Relaxed surfaces of FeNi3 (P4/mmm)

Miller indices refer to the conventional cell with roughly a = 2.5 Å, c = 7.0 Å. A slab's termination, or an adsorbate's site, needn't be the most stable one. Unless it was free, the lattice is the bulk crystal's, which may come from another functional.

A (102) slab (6 Fe and 18 Ni atoms, net moment 30.6 μB), relaxed in r2SCAN:
24
Lattice="2.4797 0 0 0 8.6209 0 0 0 24.3172" pbc="T T F"
Ni 0 1.45 7.119
Ni 1.24 3.571 7.106
Fe 0 5.775 7.093
Ni 1.24 7.941 7.163
Ni 0 0.02 9.119
Ni 1.24 2.159 9.114
Fe 0 4.328 9.108
Ni 1.24 6.501 9.12
Ni 1.24 0.734 11.129
Fe 0 2.924 11.138
Ni 0 7.227 11.145
Ni 1.24 5.101 11.162
Fe 0 1.48 13.179
Ni 1.24 3.669 13.188
Ni 0 5.798 13.172
Ni 1.24 7.924 13.155
Fe 0 0.076 15.209
Ni 1.24 2.244 15.203
Ni 0 4.384 15.198
Ni 1.24 6.523 15.198
Ni 1.24 0.832 17.212
Ni 0 2.953 17.198
Ni 1.24 5.083 17.154
Fe 0 7.249 17.224

A (212) slab (10 Fe and 30 Ni atoms, net moment 51.7 μB), relaxed in r2SCAN:
40
Lattice="5.5447 0 0 1.1089 7.3921 0 0 0 23.6793" pbc="T T F"
Fe 4.599 0.919 7.167
Ni 0.54 2.937 7.213
Ni 2.227 4.706 7.2
Ni 3.874 6.562 7.212
Fe 2.164 1.358 7.982
Ni 3.879 3.169 8.097
Ni 5.541 5.06 8.089
Ni 1.698 6.829 8.164
Fe 5.568 1.666 9.223
Ni 1.675 3.526 9.204
Ni 3.36 5.336 9.205
Ni 4.995 7.199 9.211
Fe 3.308 1.993 10.221
Ni 4.997 3.863 10.236
Ni 1.104 5.687 10.246
Ni 1.667 0.123 10.254
Ni 4.992 0.448 11.319
Fe 1.121 2.339 11.345
Ni 2.779 4.214 11.308
Ni 4.441 6.023 11.318
Fe 4.424 2.651 12.335
Ni 2.766 0.776 12.371
Ni 6.097 4.543 12.36
Ni 2.213 6.36 12.362
Ni 0.547 1.128 13.443
Ni 3.877 4.868 13.425
Ni 5.549 6.696 13.433
Fe 2.237 2.998 13.459
Ni 3.87 1.465 14.476
Fe 5.522 3.325 14.456
Ni 1.659 5.184 14.469
Ni 3.294 7.047 14.474
Ni 4.956 5.554 15.516
Ni 1.666 1.822 15.582
Ni 1.112 7.323 15.59
Fe 3.381 3.633 15.697
Ni 3.317 0.285 16.479
Ni 5.005 2.054 16.467
Fe 0.946 4.071 16.512
Ni 2.78 5.821 16.468

A (110) slab (6 Fe and 18 Ni atoms, net moment 30.8 μB), relaxed in r2SCAN:
24
Lattice="3.5068 0 0 0 7.0515 0 0 0 22.9069" pbc="T T F"
Fe 0 0 7
Ni 0 3.526 7.138
Ni 1.753 1.779 7.151
Ni 1.753 5.273 7.151
Fe 1.753 0 8.812
Ni 0 1.785 8.81
Ni 1.753 3.526 8.816
Ni 0 5.266 8.81
Fe 0 0 10.577
Ni 1.753 1.789 10.582
Ni 0 3.526 10.579
Ni 1.753 5.262 10.582
Fe 1.753 0 12.33
Ni 0 1.789 12.325
Ni 1.753 3.526 12.328
Ni 0 5.262 12.325
Fe 0 0 14.095
Ni 1.753 1.785 14.097
Ni 0 3.526 14.091
Ni 1.753 5.266 14.097
Ni 0 1.779 15.756
Ni 1.753 3.526 15.769
Ni 0 5.273 15.756
Fe 1.753 0 15.907

A (001) slab (2 Fe and 6 Ni atoms, net moment 10 μB), relaxed in r2SCAN with the first 4 atoms held:
8
Lattice="2.4797 0 0 0 2.4797 0 0 0 26.5113" pbc="T T F"
Fe 0 0 10.596
Ni 1.24 1.24 12.39
Ni 0 0 14.122
Ni 1.24 1.24 15.853
Ni 0 0 7.098
Ni 1.24 1.24 8.771
Fe 0 0 17.659
Ni 1.24 1.24 19.368

A (203) slab (10 Fe and 30 Ni atoms, net moment 51.1 μB), relaxed in r2SCAN with the first 16 atoms held:
40
Lattice="2.4797 0 0 0 15.9448 0 0 0 24.8176" pbc="T T F"
Ni 0 9.356 10.36
Ni 1.24 7.245 10.649
Fe 0 5.08 10.908
Ni 1.24 2.915 11.168
Ni 0 0.805 11.457
Ni 1.24 14.639 11.745
Fe 0 12.474 12.005
Ni 1.24 10.309 12.264
Ni 0 8.199 12.553
Ni 1.24 6.089 12.842
Fe 0 3.923 13.101
Ni 1.24 1.758 13.361
Ni 0 15.593 13.65
Ni 1.24 13.482 13.938
Fe 0 11.317 14.198
Ni 1.24 9.152 14.458
Ni 0 3.063 7.179
Ni 1.24 0.982 7.434
Fe 0 14.784 7.623
Ni 1.24 12.607 7.914
Ni 0 10.509 8.197
Ni 1.24 8.402 8.513
Fe 0 6.244 8.702
Ni 1.24 4.113 8.972
Ni 0 1.965 9.269
Ni 1.24 15.767 9.555
Fe 0 13.617 9.801
Ni 1.24 11.471 10.087
Ni 0 7.039 14.742
Ni 1.24 4.92 15.019
Fe 0 2.769 15.295
Ni 1.24 0.589 15.548
Ni 0 14.385 15.869
Ni 1.24 12.297 16.119
Fe 0 10.128 16.382
Ni 1.24 7.982 16.593
Ni 0 5.88 16.909
Ni 1.24 3.785 17.183
Fe 0 1.603 17.459
Ni 1.24 15.444 17.642

A (103) slab (14 Fe and 42 Ni atoms, net moment 71.4 μB), relaxed in r2SCAN:
56
Lattice="2.4797 0 0 0 20.5001 0 0 0 26.0813" pbc="T T F"
Ni 0 2.486 7.186
Ni 1.24 4.517 7.542
Ni 1.24 14.904 7.577
Fe 0 16.971 7.924
Fe 0 6.683 7.952
Ni 1.24 8.773 8.443
Ni 1.24 19.047 8.402
Ni 0 0.625 8.721
Ni 0 10.848 8.808
Ni 1.24 12.929 9.134
Ni 1.24 2.716 9.226
Fe 0 15.073 9.631
Fe 0 4.848 9.661
Ni 1.24 6.968 10.078
Ni 1.24 17.239 10.055
Ni 0 9.07 10.501
Ni 0 19.331 10.467
Ni 1.24 0.914 10.864
Ni 1.24 11.167 10.896
Fe 0 13.289 11.292
Fe 0 3.066 11.359
Ni 1.24 5.197 11.809
Ni 1.24 15.429 11.77
Ni 0 7.282 12.205
Ni 0 17.52 12.169
Ni 1.24 9.369 12.613
Ni 1.24 19.621 12.573
Fe 0 1.252 13.041
Fe 0 11.502 13.041
Ni 1.24 3.382 13.509
Ni 1.24 13.634 13.468
Ni 0 5.484 13.912
Ni 0 15.722 13.877
Ni 1.24 7.575 14.311
Ni 1.24 17.807 14.272
Fe 0 19.938 14.722
Fe 0 9.715 14.789
Ni 1.24 1.589 15.217
Ni 1.24 11.836 15.186
Ni 0 3.673 15.614
Ni 0 13.934 15.581
Ni 1.24 5.765 16.027
Ni 1.24 16.036 16.004
Fe 0 18.156 16.42
Fe 0 7.931 16.45
Ni 1.24 10.075 16.947
Ni 1.24 20.288 16.855
Ni 0 12.156 17.274
Ni 0 1.879 17.361
Ni 1.24 14.23 17.639
Ni 1.24 3.957 17.679
Fe 0 16.32 18.129
Fe 0 6.032 18.157
Ni 1.24 8.1 18.504
Ni 1.24 18.487 18.539
Ni 0 0.018 18.896

A (203) slab (10 Fe and 30 Ni atoms, net moment 51.3 μB), relaxed in r2SCAN with the first 16 atoms held:
40
Lattice="2.4797 0 0 0 15.9448 0 0 0 24.8466" pbc="T T F"
Fe 0 6.237 10.36
Ni 1.24 4.072 10.62
Ni 0 1.962 10.908
Ni 1.24 15.796 11.197
Fe 0 13.631 11.457
Ni 1.24 11.466 11.716
Ni 0 9.356 12.005
Ni 1.24 7.245 12.294
Fe 0 5.08 12.553
Ni 1.24 2.915 12.813
Ni 0 0.805 13.101
Ni 1.24 14.639 13.39
Fe 0 12.474 13.65
Ni 1.24 10.309 13.909
Ni 0 8.199 14.198
Ni 1.24 6.089 14.487
Fe 0 15.909 7.188
Ni 1.24 13.759 7.375
Ni 0 11.666 7.656
Ni 1.24 9.568 7.963
Fe 0 7.42 8.165
Ni 1.24 5.252 8.463
Ni 0 3.15 8.719
Ni 1.24 1.053 8.987
Fe 0 14.789 9.263
Ni 1.24 12.631 9.546
Ni 0 10.508 9.817
Ni 1.24 8.385 10.092
Fe 0 3.939 14.751
Ni 1.24 1.786 15.01
Ni 0 15.599 15.28
Ni 1.24 13.448 15.56
Fe 0 11.266 15.905
Ni 1.24 9.123 16.058
Ni 0 7.027 16.371
Ni 1.24 4.928 16.647
Fe 0 2.755 16.934
Ni 1.24 0.611 17.141
Ni 0 14.473 17.435
Ni 1.24 12.412 17.665

A (114) slab (9 Fe and 27 Ni atoms, net moment 47 μB), relaxed in r2SCAN:
36
Lattice="3.5068 0 0 0 9.9456 0 0 0 24.1293" pbc="T T F"
Ni 0 0.022 7.174
Ni 0 2.491 7.188
Fe 0 5.051 7.159
Ni 0 7.531 7.212
Ni 1.753 1.252 8.282
Fe 1.753 3.748 8.309
Ni 1.753 6.267 8.286
Ni 1.753 8.741 8.289
Ni 0 0.019 9.588
Fe 0 2.527 9.593
Ni 0 5.029 9.584
Ni 0 7.502 9.587
Fe 1.753 1.294 10.825
Ni 1.753 3.803 10.847
Ni 1.753 6.258 10.805
Ni 1.753 8.725 10.801
Ni 0 7.487 12.031
Fe 0 0.054 12.065
Ni 0 2.566 12.099
Ni 0 5.027 12.065
Ni 1.753 1.328 13.329
Ni 1.753 3.795 13.324
Ni 1.753 6.25 13.282
Fe 1.753 8.759 13.304
Ni 0 0.088 14.541
Ni 0 2.551 14.543
Ni 0 5.024 14.545
Fe 0 7.526 14.537
Ni 1.753 1.312 15.84
Ni 1.753 3.786 15.843
Fe 1.753 6.305 15.82
Ni 1.753 8.801 15.847
Ni 0 2.522 16.917
Ni 0 7.562 16.942
Ni 0 0.085 16.956
Fe 0 5.002 16.97

A (101) slab (10 Fe and 30 Ni atoms, net moment 50.9 μB), relaxed in r2SCAN:
40
Lattice="2.4797 0 0 0 14.9497 0 0 0 25.8362" pbc="T T F"
Ni 0 3.301 7.193
Ni 1.24 1.274 7.744
Ni 1.24 8.717 7.782
Fe 0 6.649 8.239
Fe 0 14.137 8.232
Ni 1.24 4.586 8.822
Ni 1.24 12.032 8.81
Ni 0 2.505 9.417
Ni 0 10.019 9.383
Ni 1.24 0.424 10.009
Ni 1.24 7.944 10.008
Fe 0 5.842 10.593
Fe 0 13.278 10.561
Ni 1.24 3.731 11.155
Ni 1.24 11.194 11.164
Ni 0 1.675 11.745
Ni 0 9.157 11.756
Ni 1.24 14.579 12.344
Ni 1.24 7.117 12.351
Fe 0 5.007 12.918
Fe 0 12.482 12.918
Ni 1.24 2.897 13.485
Ni 1.24 10.385 13.492
Ni 0 0.857 14.08
Ni 0 8.339 14.091
Ni 1.24 6.283 14.682
Ni 1.24 13.77 14.672
Fe 0 4.173 15.243
Fe 0 11.685 15.276
Ni 1.24 2.07 15.828
Ni 1.24 9.59 15.827
Ni 0 7.509 16.419
Ni 0 14.945 16.453
Ni 1.24 5.428 17.014
Ni 1.24 12.932 17.027
Fe 0 3.366 17.597
Fe 0 10.827 17.605
Ni 1.24 1.297 18.054
Ni 1.24 8.74 18.092
Ni 0 6.713 18.643

A (103) slab (7 Fe and 21 Ni atoms, net moment 35.7 μB), relaxed in r2SCAN with the first 10 atoms held:
28
Lattice="2.4797 0 0 0 10.25 0 0 0 25.6774" pbc="T T F"
Ni 1.24 0.918 10.886
Fe 0 3.052 11.335
Ni 1.24 5.186 11.784
Ni 0 7.277 12.188
Ni 1.24 9.368 12.592
Fe 0 1.252 13.041
Ni 1.24 3.386 13.49
Ni 0 5.477 13.894
Ni 1.24 7.568 14.297
Fe 0 9.702 14.747
Ni 0 2.467 7.179
Ni 1.24 4.504 7.528
Fe 0 6.678 7.938
Ni 1.24 8.775 8.417
Ni 0 0.601 8.731
Ni 1.24 2.695 9.21
Fe 0 4.843 9.642
Ni 1.24 6.98 10.061
Ni 0 9.078 10.483
Ni 1.24 1.577 15.183
Ni 0 3.677 15.596
Ni 1.24 5.779 16.01
Fe 0 7.929 16.436
Ni 1.24 10.061 16.916
Ni 0 1.881 17.272
Ni 1.24 3.95 17.648
Fe 0 6.021 18.145
Ni 1.24 8.083 18.49

A (104) slab (8 Fe and 24 Ni atoms, net moment 41 μB), relaxed in r2SCAN:
32
Lattice="2.4797 0 0 0 12.1698 0 0 0 25.6851" pbc="T T F"
Ni 1.24 2.175 7.217
Fe 0 4.17 7.833
Ni 0 10.172 7.908
Ni 1.24 12.141 8.489
Ni 1.24 6.144 8.605
Ni 0 8.155 9.196
Fe 0 2.042 9.268
Ni 1.24 4.121 9.988
Ni 1.24 10.158 9.975
Fe 0 0.036 10.686
Ni 0 6.133 10.688
Ni 1.24 2.092 11.431
Ni 1.24 8.141 11.356
Ni 0 4.1 12.123
Fe 0 10.204 12.139
Ni 1.24 6.121 12.809
Ni 1.24 0.074 12.876
Fe 0 8.16 13.546
Ni 0 2.095 13.562
Ni 1.24 4.102 14.254
Ni 1.24 10.223 14.329
Ni 0 0.062 14.997
Fe 0 6.159 14.999
Ni 1.24 2.074 15.697
Ni 1.24 8.207 15.71
Fe 0 4.153 16.417
Ni 0 10.209 16.489
Ni 1.24 0.05 17.08
Ni 1.24 6.223 17.196
Ni 0 8.192 17.777
Fe 0 2.024 17.852
Ni 1.24 4.02 18.468

A (322) slab (16 Fe and 48 Ni atoms, net moment 82.6 μB), relaxed in r2SCAN:
64
Lattice="7.4748 0 0 2.4678 8.5932 0 0 0 24.2771" pbc="T T F"
Fe 8.403 4.866 7.143
Ni 3.307 0.502 7.212
Ni 2.068 2.637 7.218
Ni 7.05 6.995 7.238
Fe 9.212 8.188 7.691
Ni 5.343 1.623 7.834
Ni 4.141 3.794 7.812
Ni 2.931 5.97 7.851
Fe 7.393 2.783 8.281
Ni 1.267 0.709 8.439
Ni 6.211 5.002 8.36
Ni 4.957 7.171 8.383
Ni 3.319 1.919 9.124
Ni 2.094 4.055 9.105
Fe 8.316 6.229 9.111
Ni 7.045 8.368 9.138
Fe 6.654 0.957 9.802
Ni 5.391 3.115 9.76
Ni 4.177 5.247 9.755
Ni 2.932 7.403 9.787
Fe 7.461 4.276 10.411
Ni 6.194 6.439 10.425
Ni 1.259 2.141 10.453
Ni 4.971 8.589 10.45
Ni 4.547 1.215 11.14
Ni 3.33 3.34 11.132
Ni 2.11 5.473 11.125
Fe 8.297 7.631 11.143
Ni 0.461 0.233 11.818
Fe 6.654 2.407 11.83
Ni 5.368 4.536 11.806
Ni 4.154 6.677 11.802
Fe 7.473 5.7 12.447
Ni 2.498 1.43 12.475
Ni 1.284 3.571 12.471
Ni 6.191 7.874 12.46
Fe 5.83 0.476 13.134
Ni 3.322 4.767 13.145
Ni 2.105 6.892 13.137
Ni 4.542 2.635 13.152
Ni 5.394 5.966 13.825
Ni 4.149 8.112 13.827
Ni 7.933 1.669 13.852
Fe 6.666 3.831 13.867
Ni 3.72 0.704 14.49
Ni 2.476 2.86 14.522
Ni 8.736 4.992 14.517
Fe 7.473 7.15 14.475
Ni 9.55 8.333 15.139
Fe 5.811 1.878 15.166
Ni 4.558 4.052 15.172
Ni 3.333 6.188 15.153
Ni 5.385 7.398 15.838
Ni 1.696 0.936 15.894
Ni 7.916 3.106 15.917
Fe 6.734 5.324 15.996
Ni 3.722 2.137 16.426
Ni 8.784 6.484 16.443
Ni 2.511 4.313 16.465
Fe 7.383 8.512 16.586
Ni 7.077 1.112 17.04
Fe 5.724 3.242 17.134
Ni 4.584 5.47 17.06
Ni 3.346 7.605 17.065
